Relaxed structures from a DFT study of interstitial H near the interface of HfO2/SiO2 on Si0.5Ge0.5(001) strained to Si

They can include metastable forms and reference structures, such as a clean host or a free molecule. Learned potentials proposed many of the starting structures, and made any amorphous part.

A periodic cell (Ge40H5Hf33O130Si82, charge -1), relaxed in r2SCAN:
290
Lattice="10.8885 0 0 0 10.8885 0 1.0953 -0.3708 38.3968" pbc="T T T"
O 2.871 2.76 -0.003
O 8.338 8.133 0.042
Si 9.484 9.284 0.149
Si 4.057 3.874 0.172
Si 4.062 9.448 0.23
Si 1.621 1.752 0.284
Si 1.995 7.068 0.256
Si 7.509 1.819 0.44
Si 9.144 3.627 0.44
Si 7.237 6.981 0.356
Si 0.23 8.124 1.447
Si 2.862 0.103 1.499
Si 5.672 2.765 1.55
Ge 5.629 8.243 1.537
Si 8.504 0.056 1.58
Si 3.053 5.503 1.586
Ge 0.101 2.814 1.685
Si 8.34 5.424 1.681
Si 4.282 1.395 2.917
Si 9.79 6.804 2.943
Ge 1.571 9.531 2.892
Ge 1.58 4.212 2.99
Ge 4.347 6.856 3.036
Ge 7.043 9.616 2.954
Ge 9.781 1.333 3.116
Ge 6.962 4.104 3.068
Si 2.947 2.761 4.313
Si 8.414 8.184 4.303
Si 5.614 0.043 4.354
Si 8.389 2.75 4.426
Si 0.201 5.51 4.419
Si 2.952 8.241 4.363
Ge 0.291 -0.032 4.458
Ge 5.67 5.502 4.496
Ge 1.647 1.427 5.811
Ge 7.01 1.377 5.769
Ge 4.229 4.11 5.799
Si 9.753 4.114 5.799
Ge 1.602 6.867 5.769
Ge 7.095 6.891 5.831
Ge 9.707 9.519 5.791
Si 4.301 9.57 5.784
Si 2.985 0.042 7.203
Si 8.391 0.043 7.173
Si 0.207 2.752 7.193
Ge 5.651 2.762 7.193
Si 2.945 5.524 7.193
Si 8.424 5.467 7.203
Ge 0.216 8.188 7.221
Si 5.647 8.216 7.196
Ge 4.301 1.41 8.639
Si 9.735 1.38 8.572
Ge 1.609 4.132 8.563
Ge 7.034 4.132 8.616
Si 4.307 6.839 8.594
Ge 9.726 6.828 8.647
Ge 1.598 9.587 8.613
Ge 7.058 9.563 8.58
Si 11.04 0.013 9.985
Ge 5.719 0.053 10.025
Si 8.387 2.711 9.977
Si 2.989 2.842 10.007
Si 5.632 5.478 10.005
Ge 11.133 5.463 10.028
Si 2.976 8.204 9.983
Si 8.389 8.226 10.035
Ge 1.588 1.406 11.253
Ge 9.7 4.088 11.375
Ge 7.013 6.837 11.395
Ge 1.611 6.878 11.421
Ge 4.34 9.555 11.399
Ge 7.073 1.403 11.503
Si 4.341 4.147 11.47
Si 9.714 9.565 11.458
Si 2.983 0.131 12.654
Ge 11.091 2.678 12.728
Si 8.396 5.487 12.764
Si 3.004 5.563 12.82
Si 11.08 8.208 12.818
Si 8.361 -0.043 12.939
Si 5.701 2.784 12.885
Ge 5.686 8.207 12.897
Ge 1.608 4.115 14.035
Ge 1.652 9.646 14.021
Si 4.304 1.365 14.168
Si 9.707 6.833 14.177
Ge 9.772 1.315 14.264
Ge 7.08 4.191 14.252
Ge 4.239 6.928 14.358
Ge 7.044 9.505 14.493
H 4.655 4.363 15.308
Si 2.708 2.561 15.396
Si 10.933 5.244 15.36
Si 0.588 0.233 15.492
Si 8.735 3.027 15.476
Si 3.282 8.816 15.515
Si 5.074 10.46 15.513
Si 5.631 5.542 15.625
Si 8.14 7.702 15.761
O 1.621 1.427 15.898
O 9.877 4.115 15.985
O 6.955 6.643 15.975
H 0.784 5.902 16.461
O 8.135 2.293 16.816
O 3.087 3.288 16.802
H 5.32 0.045 16.908
O 11.222 10.319 16.908
O 2.487 8.696 16.99
O 5.138 5.587 17.225
O 8.844 7.977 17.251
Si 1.279 9.379 17.847
Si 7.841 2.755 18.332
Si 2.61 3.362 18.331
O 6.453 3.583 18.309
O 10.061 5.895 18.347
O 1.077 3.945 18.435
Si 5.294 4.702 18.524
Si 9.768 7.48 18.489
O 11.186 8.264 18.498
O 9.222 3.469 18.855
O 2.697 1.877 18.953
O 3.818 4.205 19.044
Si 10.515 4.473 18.983
O 1.951 10.23 19.06
O 7.477 1.495 19.269
O 5.928 5.586 19.734
Si 2.068 0.734 19.876
O 9.017 7.731 19.952
O 11.458 1.267 20.246
O 6.677 10.083 20.321
Si 7.533 0.569 20.573
O 10.74 4.722 20.564
O 9.121 0.266 20.812
O 2.922 0.556 21.24
Si 6.401 5.169 21.21
Si 10.396 1.03 21.409
O 7.851 4.523 21.478
Si 9.225 7.982 21.542
Hf 6.032 8.788 21.632
O 5.316 4.12 21.846
O 6.4 6.646 21.916
O 10.402 8.939 21.91
O 7.059 1.244 21.962
O 3.293 5.747 22.026
Hf 9.75 4.465 22.171
O 10.058 2.415 22.265
O 4.184 8.227 22.259
O 9.35 6.581 22.422
O 7.886 8.567 22.378
O 2.855 3.14 22.536
O 1.583 7.685 22.499
Si 3.909 4.349 22.562
O 11.047 0.269 22.691
Si 3.046 7.174 22.726
O 5.444 10.256 22.91
Hf 3.151 1.025 23.137
O 11.319 4.82 23.501
Hf 0.714 9.223 23.458
O 2.604 9.945 23.642
Hf 7.616 6.633 23.684
Hf 6.599 0.857 23.852
O 4.916 1.948 23.92
O 1.601 1.803 24.093
O 3.86 4.585 24.221
O 6.499 5.004 24.183
Hf 10.451 1.531 24.308
O 8.426 1.978 24.345
O 8.888 4.871 24.314
O 3.376 7.194 24.401
O 5.915 7.611 24.42
Hf 1.86 3.821 24.526
Hf 4.477 9.181 24.458
O 11.493 7.825 25.004
Hf 10.459 6.033 25.085
O 8.764 7.462 25.139
O 10.654 10.591 25.083
O 6.241 10.157 25.228
Hf 5.069 5.92 25.339
O 3.733 0.339 25.4
Hf 7.531 3.605 25.361
O 11.017 3.072 25.61
O 1.405 5.477 25.824
O 6.601 1.675 25.88
Hf 4.565 2.199 26.05
O 2.737 3.003 26.253
O 5.615 4.009 26.293
Hf 2.186 7.318 26.353
O 3.743 8.774 26.368
O 6.73 6.271 26.68
O 3.788 6.026 26.861
O 8.623 9.772 26.869
O 9.815 5.997 26.96
Hf 6.84 -0.238 27.089
Hf 8.324 7.589 27.128
Hf 10.546 10.413 27.133
O 1.476 0.771 27.195
O 1.308 9.117 27.211
Hf 3.047 10.475 27.237
O 8.025 3.757 27.254
O 9.947 1.447 27.377
Hf 0.966 2.712 27.503
O 4.716 0.895 27.69
O 6.512 8.824 27.894
Hf 6.539 4.915 28.244
O 1.973 6.906 28.417
O 10.001 7.953 28.362
O 7.29 1.137 28.528
O 10.417 3.912 28.546
Hf 8.904 2.493 28.718
O 2.265 3.798 28.664
O 4.929 3.678 28.818
Hf 3.409 5.475 28.84
O 8.053 6.173 28.901
Hf 9.985 5.855 29.093
O 5.254 6.394 29.196
O 2.801 9.721 29.205
O 10.649 10.336 29.221
Hf 0.865 8.513 29.319
Hf 5.625 1.881 29.546
O 0.957 1.869 29.69
O 7.33 3.468 29.748
Hf 5.794 8.335 29.727
O 5.438 10.492 30.004
O 3.756 1.508 30.235
Hf 2.389 2.974 30.541
O 11.097 6.94 30.455
O 9.309 1.88 30.614
O 2.933 5.118 30.726
O 7.413 8.215 30.701
Hf 10.931 0.492 30.926
Hf 3.631 10.365 30.858
O 9.57 4.668 31.075
O 4.43 8.472 31.224
O 0.956 9.363 31.228
O 5.881 2.506 31.578
Hf 7.961 3.245 31.735
O 1.978 0.858 31.942
O 1.086 3.688 31.992
Si 10.608 4.503 32.293
Si 7.743 8.407 32.271
O 3.533 3.383 32.41
O 7.106 4.931 32.41
O 9.203 7.845 32.535
Hf 11.197 7.87 32.483
O 9.912 0.094 32.616
O 2.424 7.214 32.599
O 7.493 9.954 32.648
Hf 2.543 5.185 32.802
Si 4.864 2.604 32.855
O 7.835 1.705 32.963
O 11.265 5.813 32.959
O 3.245 9.84 33.035
O 6.531 7.593 33.085
O 4.294 1.119 33.222
Si 8.438 0.248 33.26
Si 2.781 0.477 33.33
O 4.758 5.946 33.278
Hf 4.088 7.954 33.294
O 9.788 3.582 33.387
Si 6.408 5.94 33.427
O 5.474 3.325 34.184
O 11.227 8.728 34.267
O 1.957 0.779 34.647
O 2.473 5.204 34.761
O 7.22 5.846 34.838
O 8.291 0.069 34.882
Si 10.012 3.436 35.053
O 3.45 7.621 35.149
O 11.539 2.882 35.388
O 8.811 2.516 35.58
O 9.679 4.923 35.575
O 9.293 7.476 35.571
O 3.516 2.551 35.651
Si 5.144 2.807 35.715
Si 10.79 8.149 35.704
O 6.222 1.571 35.844
Si 1.989 1.96 35.772
Si 8.527 6.064 35.796
Si 2.476 6.459 35.781
Si 7.835 1.247 35.892
O 11.855 6.984 36.056
O 10.857 9.23 36.943
O 5.484 3.81 36.955
O 1.906 1.262 37.228
O 2.903 5.894 37.242
O 7.926 5.971 37.298
O 8.174 0.788 37.389
H 5.758 9.622 37.379
H 10.711 3.661 37.498
O 4.039 7.955 38.203

A periodic cell (Ge40H5Hf33O130Si82, net moment 1 μB), relaxed in r2SCAN:
290
Lattice="10.8885 0 0 0 10.8885 0 1.0953 -0.3708 38.3968" pbc="T T T"
O 2.875 2.728 0.006
O 8.341 8.103 0.056
Si 9.485 9.255 0.148
Si 4.059 3.844 0.169
Si 1.995 7.034 0.247
Si 4.067 9.414 0.226
Si 1.621 1.722 0.272
Si 7.51 1.787 0.429
Si 9.148 3.593 0.434
Si 7.238 6.95 0.351
Si 0.23 8.089 1.44
Si 2.862 0.07 1.488
Si 5.673 2.729 1.541
Ge 5.629 8.205 1.536
Si 8.501 0.024 1.576
Si 3.05 5.468 1.582
Ge 0.1 2.775 1.681
Si 8.341 5.388 1.673
Si 4.283 1.355 2.907
Si 9.792 6.765 2.934
Ge 1.575 9.492 2.88
Ge 7.044 9.577 2.948
Ge 1.581 4.172 2.983
Ge 4.348 6.815 3.03
Ge 9.781 1.294 3.111
Ge 6.967 4.062 3.055
Si 5.612 0 4.345
Si 2.947 2.717 4.303
Si 8.416 8.141 4.293
Si 8.388 2.711 4.417
Si 0.199 5.467 4.409
Si 2.953 8.2 4.353
Ge 0.292 10.812 4.445
Ge 5.674 5.453 4.482
Ge 7.009 1.334 5.757
Ge 1.648 1.378 5.801
Ge 4.234 4.062 5.786
Si 9.753 4.07 5.789
Ge 1.602 6.823 5.756
Ge 7.101 6.838 5.818
Si 4.302 9.524 5.774
Ge 9.711 9.475 5.781
Si 2.982 -0.011 7.195
Si 8.392 0 7.157
Si 0.205 2.703 7.178
Ge 5.645 2.705 7.185
Si 8.428 5.419 7.199
Si 2.952 5.479 7.172
Ge 0.217 8.14 7.211
Si 5.648 8.16 7.175
Ge 1.62 4.079 8.532
Ge 7.064 9.503 8.547
Ge 4.302 1.345 8.636
Si 9.737 1.331 8.561
Ge 7.033 4.076 8.599
Si 4.307 6.792 8.58
Ge 9.738 6.778 8.643
Ge 1.598 9.533 8.609
Ge 5.717 -0.039 10.005
Si 11.039 -0.039 9.975
Si 8.38 2.656 9.964
Si 2.975 2.78 9.986
Si 5.629 5.423 9.982
Ge 11.166 5.412 10.008
Si 2.979 8.15 9.981
Si 8.395 8.188 10.014
Ge 1.58 1.353 11.251
Ge 9.72 4.036 11.335
Si 4.329 4.087 11.435
Ge 1.629 6.825 11.43
Ge 7.001 6.803 11.352
Ge 4.334 9.491 11.415
Ge 7.078 1.306 11.469
Si 9.717 9.516 11.453
Si 2.978 0.084 12.658
Ge 11.06 2.61 12.72
Si 8.431 5.489 12.683
Si 5.661 2.674 12.805
Si 3.001 5.469 12.829
Si 11.092 8.167 12.81
Si 8.363 -0.105 12.95
Ge 5.683 8.119 12.909
Ge 1.574 4.041 14.025
Ge 7.202 4.001 13.993
Ge 1.648 9.605 14.032
Si 4.299 1.312 14.184
Si 9.724 6.789 14.16
Ge 9.762 1.257 14.293
Ge 4.203 6.862 14.388
Ge 7.026 9.436 14.492
Si 2.686 2.516 15.403
Si 10.923 5.194 15.355
Si 0.59 0.191 15.517
Si 8.711 2.981 15.488
Si 3.261 8.781 15.548
Si 5.074 10.406 15.533
H 5.697 4.339 15.731
Si 8.199 7.687 15.757
O 1.628 1.383 15.937
Si 5.606 5.802 15.937
O 9.837 4.088 15.966
O 7.079 6.516 16.01
H 0.78 5.853 16.45
O 8.014 2.341 16.818
O 3.102 3.336 16.755
H 5.333 -0.013 16.924
O 11.21 10.286 16.926
O 2.482 8.686 17.022
O 8.86 7.99 17.243
O 4.966 5.914 17.437
Si 1.277 9.375 17.889
O 6.414 3.793 18.221
Si 7.749 2.863 18.331
Si 2.583 3.375 18.296
O 10.049 5.907 18.319
O 1.043 3.942 18.383
Si 9.766 7.487 18.507
O 11.187 8.258 18.53
Si 5.219 4.831 18.61
O 9.175 3.508 18.815
O 2.68 1.884 18.892
O 3.765 4.232 19.035
Si 10.489 4.483 18.969
O 1.946 10.252 19.075
O 7.31 1.658 19.305
O 5.868 5.65 19.828
Si 2.07 0.77 19.879
O 8.988 7.74 19.943
O 0.582 1.317 20.252
O 6.657 10.162 20.314
O 10.728 4.729 20.54
Si 7.488 0.665 20.566
O 9.095 0.396 20.7
O 2.942 0.615 21.227
Si 6.404 5.215 21.282
Si 10.369 1.092 21.388
O 7.857 4.561 21.468
Si 9.223 8.023 21.534
Hf 6.037 8.859 21.644
O 10.424 8.968 21.84
O 5.328 4.147 21.89
O 7.066 1.291 21.987
O 3.313 5.785 22.022
O 6.422 6.703 21.955
Hf 9.755 4.515 22.18
O 4.195 8.268 22.241
O 10.05 2.471 22.256
O 9.347 6.631 22.421
O 7.9 8.638 22.369
O 2.86 3.179 22.544
O 1.594 7.722 22.479
Si 3.911 4.39 22.585
O 10.965 0.293 22.673
Si 3.058 7.216 22.717
O 5.43 10.313 22.916
Hf 3.165 1.062 23.142
Hf 0.708 9.254 23.433
O 11.325 4.863 23.494
O 2.59 9.987 23.619
Hf 7.625 6.695 23.716
Hf 6.601 0.899 23.878
O 4.918 1.994 23.938
O 1.587 1.823 24.061
O 3.852 4.633 24.234
O 6.508 5.057 24.181
Hf 10.441 1.556 24.306
O 8.424 2.022 24.348
O 8.893 4.916 24.312
O 3.382 7.241 24.391
O 5.919 7.665 24.437
Hf 1.855 3.845 24.526
Hf 4.47 9.226 24.467
O 11.504 7.856 24.981
Hf 10.465 6.068 25.093
O 10.657 10.616 25.075
O 8.785 7.513 25.156
O 6.244 10.193 25.231
Hf 5.074 5.962 25.343
O 3.734 0.362 25.389
Hf 7.532 3.647 25.365
O 11.019 3.1 25.601
O 1.411 5.507 25.821
O 6.606 1.71 25.892
Hf 4.57 2.231 26.067
O 2.735 3.021 26.241
O 5.615 4.043 26.282
Hf 2.187 7.348 26.349
O 3.745 8.804 26.369
O 6.744 6.29 26.676
O 3.79 6.061 26.858
O 8.625 9.8 26.878
O 9.823 6.022 26.965
Hf 6.837 -0.221 27.101
Hf 8.328 7.618 27.146
Hf 10.548 10.44 27.127
O 1.477 0.795 27.186
O 1.305 9.138 27.207
Hf 3.045 10.5 27.242
O 8.028 3.781 27.255
O 9.949 1.474 27.368
Hf 0.964 2.734 27.501
O 4.72 0.905 27.687
O 6.519 8.834 27.894
Hf 6.542 4.935 28.245
O 1.972 6.928 28.412
O 9.996 7.971 28.376
O 7.294 1.154 28.532
O 10.419 3.931 28.546
Hf 8.906 2.512 28.719
O 2.271 3.813 28.655
O 4.934 3.682 28.797
Hf 3.403 5.496 28.833
O 8.053 6.191 28.904
Hf 9.985 5.871 29.1
O 5.254 6.404 29.191
O 2.798 9.742 29.202
O 10.654 10.356 29.213
Hf 0.863 8.531 29.319
Hf 5.63 1.899 29.547
O 0.958 1.886 29.682
O 7.33 3.486 29.747
Hf 5.796 8.343 29.728
O 5.441 10.497 29.995
O 3.76 1.52 30.231
Hf 2.393 2.986 30.533
O 11.104 6.952 30.456
O 9.312 1.896 30.612
O 2.938 5.129 30.719
O 7.413 8.215 30.702
Hf 10.934 0.507 30.922
Hf 3.638 10.376 30.855
O 9.57 4.68 31.076
O 4.431 8.481 31.222
O 0.952 9.376 31.226
O 5.884 2.515 31.576
Hf 7.963 3.255 31.736
O 1.981 0.869 31.935
O 1.09 3.7 31.985
Si 10.61 4.513 32.292
Si 7.743 8.414 32.271
O 3.536 3.392 32.404
O 7.107 4.94 32.409
O 9.204 7.855 32.539
Hf 11.196 7.88 32.48
O 9.913 0.102 32.608
O 2.425 7.223 32.597
O 7.491 9.963 32.636
Hf 2.545 5.195 32.794
Si 4.864 2.611 32.85
O 7.837 1.714 32.964
O 11.266 5.822 32.96
O 3.245 9.847 33.031
O 6.532 7.601 33.089
Si 8.439 0.253 33.25
O 4.294 1.127 33.217
Si 2.781 0.484 33.322
O 4.757 5.953 33.274
Hf 4.087 7.961 33.293
O 9.793 3.584 33.385
Si 6.407 5.948 33.424
O 5.473 3.327 34.184
O 11.23 8.726 34.273
O 1.955 0.78 34.64
O 2.473 5.197 34.753
O 7.219 5.846 34.837
O 8.295 0.063 34.871
Si 10.015 3.432 35.048
O 3.451 7.615 35.151
O 11.541 2.88 35.391
O 8.819 2.509 35.583
O 9.68 4.915 35.578
O 9.294 7.467 35.579
O 3.519 2.544 35.658
Si 5.146 2.799 35.709
Si 10.793 8.137 35.703
O 6.227 1.566 35.84
Si 1.99 1.955 35.766
Si 8.527 6.055 35.791
Si 2.478 6.449 35.773
Si 7.839 1.239 35.881
O 11.859 6.976 36.063
O 5.484 3.793 36.961
O 10.856 9.213 36.951
O 1.904 1.248 37.222
O 2.904 5.869 37.233
O 7.923 5.952 37.295
O 8.176 0.767 37.378
H 5.771 9.585 37.378
H 10.724 3.633 37.498
O 4.042 7.922 38.209

A periodic cell (Ge40H5Hf33O130Si82, net moment 1 μB), relaxed in r2SCAN:
290
Lattice="10.8885 0 0 0 10.8885 0 1.0953 -0.3708 38.3968" pbc="T T T"
O 2.825 2.762 0.004
O 8.284 8.141 0.046
Si 9.443 9.279 0.136
Si 4.018 3.869 0.163
Si 1.947 7.058 0.243
Si 4.004 9.446 0.213
Si 1.578 1.748 0.269
Si 7.193 6.976 0.339
Si 7.467 1.818 0.426
Si 9.095 3.628 0.428
Si 0.177 8.113 1.434
Si 2.809 0.1 1.488
Si 5.625 2.757 1.538
Ge 5.572 8.233 1.51
Si 8.457 0.054 1.563
Si 3.008 5.498 1.573
Ge 0.048 2.805 1.665
Si 8.285 5.42 1.674
Si 4.226 1.391 2.9
Si 9.731 6.802 2.929
Ge 1.511 9.528 2.876
Ge 6.982 9.615 2.919
Ge 1.524 4.209 2.963
Ge 4.291 6.857 3.019
Ge 9.724 1.332 3.1
Ge 6.901 4.103 3.057
Si 5.553 0.034 4.326
Si 2.882 2.757 4.286
Si 2.891 8.236 4.344
Si 8.344 8.186 4.27
Ge 0.226 -0.037 4.442
Si 8.328 2.746 4.407
Si 0.142 5.501 4.392
Ge 5.603 5.5 4.485
Ge 6.943 1.368 5.742
Ge 1.535 6.858 5.743
Ge 1.58 1.43 5.787
Ge 4.152 4.104 5.778
Si 9.692 4.112 5.772
Ge 7.028 6.903 5.805
Ge 9.629 9.517 5.765
Si 4.238 9.568 5.757
Si 2.916 0.038 7.167
Si 8.315 0.038 7.155
Ge 5.577 2.75 7.158
Si 11.025 2.751 7.172
Si 2.864 5.513 7.176
Si 8.36 5.475 7.159
Si 5.575 8.22 7.178
Ge 11.021 8.173 7.181
Si 9.658 1.384 8.545
Ge 6.963 4.143 8.549
Ge 1.512 9.581 8.55
Ge 4.225 1.402 8.607
Ge 1.519 4.133 8.562
Si 4.229 6.832 8.561
Ge 9.653 6.818 8.624
Ge 6.981 9.567 8.573
Si 10.969 -0.001 9.931
Si 8.306 2.747 9.922
Si 2.866 8.191 9.922
Ge 5.635 0.06 10.019
Si 2.911 2.828 9.979
Si 5.569 5.467 9.952
Ge 11.032 5.457 10.042
Si 8.314 8.21 10.011
Ge 1.502 1.389 11.21
Ge 4.213 9.537 11.33
Ge 6.986 1.476 11.449
Si 4.278 4.146 11.416
Ge 9.585 4.084 11.396
Ge 6.928 6.813 11.364
Ge 1.515 6.895 11.409
Si 9.645 9.564 11.403
Si 2.885 0.107 12.616
Ge 10.994 2.633 12.694
Si 8.281 -0.001 12.806
Si 2.925 5.536 12.752
Si 8.268 5.486 12.814
Ge 5.554 8.173 12.815
Si 10.994 8.233 12.823
Si 5.6 2.812 12.892
Ge 1.568 4.058 13.946
Ge 1.58 9.651 14.032
Si 4.221 1.325 14.121
Ge 9.68 1.257 14.225
Si 9.651 6.818 14.179
Ge 6.915 9.558 14.24
Ge 4.106 6.895 14.325
Ge 6.952 4.191 14.362
Si 10.925 5.176 15.288
Si 2.626 2.515 15.358
Si 0.505 0.218 15.521
Si 8.7 2.959 15.483
Si 3.227 8.815 15.505
Si 5.041 10.434 15.458
Si 5.769 5.901 15.633
O 1.509 1.451 15.908
O 9.931 3.981 15.874
O 6.774 7.19 15.924
Si 8.386 7.008 16.171
H 0.74 5.83 16.416
O 3.132 3.295 16.695
H 8.447 5.608 16.653
H 5.349 0.016 16.839
O 8.212 2.213 16.849
O 11.206 10.306 16.945
O 2.476 8.701 16.99
O 5.21 5.488 17.101
O 8.944 7.908 17.42
Si 1.309 9.41 17.889
Si 2.702 3.351 18.259
O 6.574 3.591 18.257
Si 7.946 2.734 18.357
O 1.181 3.931 18.411
Si 5.405 4.68 18.475
O 10.256 5.899 18.464
O 11.274 8.306 18.624
Si 9.904 7.46 18.657
O 9.332 3.468 18.819
O 2.807 1.874 18.883
O 3.92 4.198 18.939
Si 10.642 4.434 19.036
O 2.028 10.28 19.045
O 7.541 1.524 19.328
O 6.008 5.599 19.665
Si 2.171 0.778 19.87
O 9.095 7.696 20.063
O 0.683 1.335 20.252
O 6.791 10.068 20.34
Si 7.645 0.552 20.604
O 10.854 4.615 20.618
O 9.248 0.275 20.772
O 3.042 0.59 21.213
Si 6.467 5.19 21.168
Si 10.503 1.047 21.407
O 7.917 4.534 21.418
Si 9.275 7.981 21.647
Hf 6.091 8.799 21.661
O 5.363 4.154 21.791
O 6.474 6.657 21.881
O 7.188 1.202 22.004
O 3.329 5.755 22.011
O 10.425 8.97 21.988
Hf 9.791 4.448 22.203
O 4.239 8.223 22.227
O 10.104 2.403 22.281
O 2.924 3.14 22.511
Si 3.962 4.362 22.54
O 9.416 6.57 22.489
O 1.633 7.707 22.486
O 7.928 8.562 22.452
O 11.175 0.289 22.676
Si 3.094 7.186 22.713
O 5.486 10.268 22.922
Hf 3.223 1.039 23.131
O 11.364 4.811 23.508
Hf 0.787 9.239 23.486
O 2.682 9.955 23.63
Hf 7.647 6.627 23.714
Hf 6.66 0.843 23.885
O 4.979 1.948 23.925
O 1.675 1.816 24.098
O 3.911 4.593 24.199
O 6.537 4.993 24.172
Hf 10.516 1.535 24.31
O 8.928 4.85 24.323
O 8.486 1.972 24.371
O 3.419 7.204 24.39
O 5.949 7.605 24.41
Hf 1.919 3.828 24.532
Hf 4.519 9.19 24.476
O 11.542 7.824 25.007
Hf 10.499 6.033 25.086
O 10.71 10.591 25.074
O 8.804 7.452 25.152
O 6.293 10.143 25.24
Hf 5.105 5.912 25.337
O 3.788 0.334 25.409
Hf 7.572 3.595 25.37
O 11.069 3.067 25.608
O 1.448 5.477 25.823
O 6.647 1.663 25.897
Hf 4.608 2.191 26.067
O 2.788 3.01 26.256
O 5.654 4.003 26.285
Hf 2.226 7.314 26.36
O 3.783 8.771 26.376
O 6.77 6.261 26.669
O 3.827 6.019 26.857
O 8.668 9.766 26.872
O 9.861 5.99 26.962
Hf 6.886 -0.249 27.107
Hf 8.363 7.582 27.141
Hf 10.587 10.414 27.135
O 1.518 0.769 27.188
O 1.345 9.114 27.214
Hf 3.084 10.471 27.25
O 8.062 3.751 27.26
O 9.985 1.446 27.375
Hf 1.002 2.708 27.506
O 4.754 0.889 27.702
O 6.555 8.81 27.9
Hf 6.572 4.909 28.241
O 2.013 6.902 28.419
O 10.035 7.942 28.37
O 7.328 1.126 28.541
O 10.453 3.904 28.548
Hf 8.94 2.486 28.724
O 2.298 3.788 28.666
O 4.962 3.668 28.803
Hf 3.443 5.464 28.841
O 8.086 6.166 28.895
Hf 10.018 5.845 29.097
O 5.287 6.383 29.193
O 2.829 9.719 29.212
O 10.68 10.33 29.214
Hf 0.895 8.505 29.323
Hf 5.655 1.877 29.547
O 0.98 1.858 29.683
O 7.355 3.459 29.746
Hf 5.817 8.324 29.728
O 5.469 10.482 30.004
O 3.784 1.504 30.236
Hf 2.408 2.962 30.541
O 11.131 6.928 30.457
O 9.337 1.878 30.62
O 2.961 5.109 30.724
O 7.434 8.196 30.701
Hf 10.953 0.483 30.927
Hf 3.665 10.362 30.861
O 9.584 4.667 31.067
O 4.452 8.465 31.226
O 0.965 9.356 31.23
O 5.896 2.506 31.578
Hf 7.978 3.239 31.735
O 1.996 0.854 31.935
O 1.098 3.685 31.984
Si 10.62 4.5 32.286
Si 7.756 8.393 32.271
O 3.539 3.372 32.411
O 7.115 4.925 32.401
O 9.214 7.827 32.538
Hf 11.207 7.862 32.48
O 9.925 0.085 32.614
O 2.433 7.209 32.596
O 7.507 9.941 32.642
Hf 2.554 5.18 32.794
Si 4.874 2.599 32.85
O 7.844 1.694 32.958
O 11.275 5.806 32.961
O 3.259 9.834 33.034
O 6.539 7.583 33.083
O 4.308 1.112 33.221
Si 8.449 0.236 33.252
Si 2.794 0.471 33.325
O 4.76 5.937 33.269
Hf 4.097 7.947 33.292
O 9.79 3.577 33.375
Si 6.41 5.93 33.416
O 5.473 3.326 34.181
O 11.228 8.725 34.265
O 1.956 0.773 34.633
O 2.473 5.192 34.755
O 7.215 5.832 34.831
O 8.291 0.06 34.875
Si 10.006 3.429 35.039
O 3.453 7.608 35.149
O 11.53 2.876 35.381
O 3.508 2.541 35.649
O 8.804 2.511 35.572
O 9.675 4.915 35.568
O 9.286 7.466 35.568
Si 5.134 2.8 35.705
Si 10.783 8.14 35.694
O 6.212 1.566 35.833
Si 1.979 1.953 35.756
Si 8.521 6.053 35.783
Si 2.47 6.449 35.769
Si 7.825 1.242 35.873
O 11.851 6.981 36.054
O 10.833 9.219 36.939
O 5.462 3.798 36.955
O 1.879 1.254 37.213
O 2.881 5.876 37.235
O 7.91 5.956 37.284
O 8.15 0.784 37.377
H 5.698 9.626 37.364
H 10.667 3.673 37.492
O 3.972 7.961 38.199
